Relaxed surfaces of In2W3O12 (Pbcn)

Miller indices refer to the conventional cell with roughly a = 13.7 Å, b = 9.9 Å, c = 10.0 Å. A slab's termination, or an adsorbate's site, needn't be the most stable one. Unless it was free, the lattice is the bulk crystal's, which may come from another functional.

A (100) slab (8 In, 48 O and 12 W atoms), relaxed in r2SCAN with the first 28 atoms held:
68
Lattice="9.7023 0 0 0 9.7895 0 0 0 27.8135" pbc="T T F"
O 6.085 3.694 11.307
O 3.617 8.589 11.307
O 4.047 1.722 11.805
O 5.656 6.617 11.805
In 2.434 0.355 12.149
In 7.269 5.25 12.149
O 8.919 3.944 12.434
O 0.783 8.839 12.434
W 0.974 3.705 12.506
W 8.729 8.599 12.506
O 1.285 1.998 12.885
O 8.417 6.893 12.885
O 1.684 4.755 13.743
O 8.018 9.65 13.743
O 6.535 4.755 14.071
O 3.167 9.65 14.071
O 6.137 1.998 14.928
O 3.566 6.893 14.928
W 5.825 3.705 15.308
W 3.878 8.599 15.308
O 4.068 3.944 15.38
O 5.634 8.839 15.38
In 7.285 0.355 15.664
In 2.417 5.25 15.664
O 8.898 1.722 16.009
O 0.805 6.617 16.009
O 1.234 3.694 16.506
O 8.468 8.589 16.506
O 1.69 0.227 7.478
O 8.013 5.122 7.478
O 1.389 2.985 8.179
O 8.314 7.879 8.179
O 8.858 1.04 8.588
W 0.959 1.277 8.61
O 0.844 5.935 8.588
W 8.743 6.171 8.61
In 2.35 4.604 9.054
In 7.353 9.498 9.054
O 4.029 3.301 9.349
O 5.673 8.196 9.349
O 6.033 1.255 9.682
O 3.669 6.15 9.682
O 1.619 0.885 10.227
O 8.083 5.78 10.227
W 5.056 2.476 10.538
W 4.647 7.371 10.538
O 1.71 4.145 10.968
O 7.993 9.039 10.968
O 6.561 4.145 16.845
O 3.142 9.039 16.845
W 0.205 2.476 17.275
W 9.498 7.371 17.275
O 6.47 0.885 17.586
O 3.232 5.78 17.586
O 1.182 1.255 18.131
O 8.52 6.15 18.131
O 8.88 3.301 18.465
O 0.822 8.196 18.465
In 7.201 4.604 18.759
In 2.502 9.498 18.759
O 4.007 1.04 19.225
W 5.81 1.277 19.203
O 5.696 5.935 19.225
W 3.892 6.171 19.203
O 6.24 2.985 19.634
O 3.463 7.879 19.634
O 6.541 0.227 20.335
O 3.161 5.122 20.335

A (010) slab (16 In, 96 O and 24 W atoms), relaxed in r2SCAN:
136
Lattice="9.7895 0 0 0 13.4014 0 0 0 35.7539" pbc="T T F"
O 1.497 5.676 7.31
O 3.398 7.726 7.31
O 3.965 1.992 7.502
O 0.93 11.41 7.502
W 2.447 6.701 8.307
W 3.879 1.895 9.196
W 1.016 11.507 9.196
O 3.559 5.646 9.347
O 1.336 7.755 9.347
O 4.385 0.237 9.717
O 2.187 2.216 9.732
O 2.708 11.186 9.732
O 0.51 13.164 9.717
O 5.023 3.088 9.926
O 9.661 10.313 9.926
In 5 5.05 10.586
In 9.685 8.352 10.586
In 0.491 1.556 10.698
In 4.404 11.846 10.698
O 9.513 3.464 10.992
O 5.172 9.938 10.992
O 9.219 6.322 11.162
O 5.465 7.079 11.162
O 6.909 4.671 11.491
O 7.775 8.73 11.491
O 8.489 0.895 11.689
O 6.196 12.506 11.689
W 8.651 4.788 11.815
W 6.033 8.613 11.815
O 3.878 4.714 12.331
O 1.017 8.687 12.331
O 1.556 1.146 12.475
O 3.339 12.255 12.475
W 7.342 0 12.701
W 2.447 0 13.489
O 8.959 4.749 13.566
O 5.725 8.652 13.566
O 6.48 1.152 13.742
O 8.205 12.249 13.742
W 3.758 4.754 14.092
W 1.136 8.647 14.092
O 3.574 0.913 14.495
O 2.084 4.373 14.522
O 2.811 9.029 14.522
O 1.321 12.488 14.495
O 4.186 6.366 14.684
O 0.709 7.035 14.684
O 4.889 3.579 14.781
O 0.006 9.822 14.781
In 0.285 5.085 15.402
In 4.61 8.317 15.402
In 5.302 1.635 15.47
In 9.382 11.766 15.47
O 9.736 3.105 16.021
O 4.948 10.296 16.021
O 9.003 0.326 16.235
O 5.681 13.075 16.235
O 6.976 2.357 16.544
O 8.396 5.713 16.536
O 6.288 7.689 16.536
O 7.708 11.045 16.544
W 8.675 1.952 16.848
W 6.009 11.449 16.848
O 4.063 2.013 17.162
O 1.48 5.63 17.155
O 3.414 7.771 17.155
O 0.832 11.389 17.162
W 7.342 6.701 17.572
W 2.447 6.701 18.182
O 8.957 2.013 18.592
O 6.375 5.63 18.599
O 8.309 7.771 18.599
O 5.727 11.389 18.592
W 3.78 1.952 18.906
W 1.114 11.449 18.906
O 2.081 2.357 19.21
O 3.501 5.713 19.218
O 1.393 7.689 19.218
O 2.813 11.045 19.21
O 4.108 0.326 19.519
O 0.787 13.075 19.519
O 4.841 3.105 19.733
O 0.054 10.296 19.733
In 0.407 1.635 20.284
In 4.487 11.766 20.284
In 5.18 5.085 20.351
In 9.505 8.317 20.351
O 9.784 3.579 20.973
O 4.901 9.822 20.973
O 9.081 6.366 21.07
O 5.603 7.035 21.07
O 6.979 4.373 21.232
O 7.705 9.029 21.232
O 8.469 0.913 21.259
O 6.216 12.488 21.259
W 8.653 4.754 21.662
W 6.031 8.647 21.662
O 1.585 1.152 22.012
O 3.31 12.249 22.012
O 4.064 4.749 22.188
O 0.83 8.652 22.188
W 7.342 0 22.265
W 2.447 0 23.053
O 6.451 1.146 23.279
O 8.233 12.255 23.279
O 8.772 4.714 23.423
O 5.912 8.687 23.423
W 3.756 4.788 23.939
W 1.139 8.613 23.939
O 3.594 0.895 24.064
O 1.301 12.506 24.064
O 2.014 4.671 24.263
O 2.881 8.73 24.263
O 4.324 6.322 24.592
O 0.57 7.079 24.592
O 4.618 3.464 24.762
O 0.277 9.938 24.762
In 5.385 1.556 25.056
In 9.299 11.846 25.056
In 0.105 5.05 25.168
In 4.79 8.352 25.168
O 0.128 3.088 25.827
O 4.767 10.313 25.827
O 9.279 0.237 26.037
O 7.082 2.216 26.022
O 7.602 11.186 26.022
O 5.405 13.164 26.037
O 8.453 5.646 26.407
O 6.231 7.755 26.407
W 8.774 1.895 26.558
W 5.91 11.507 26.558
W 7.342 6.701 27.447
O 8.86 1.992 28.252
O 5.825 11.41 28.252
O 6.392 5.676 28.443
O 8.293 7.726 28.443
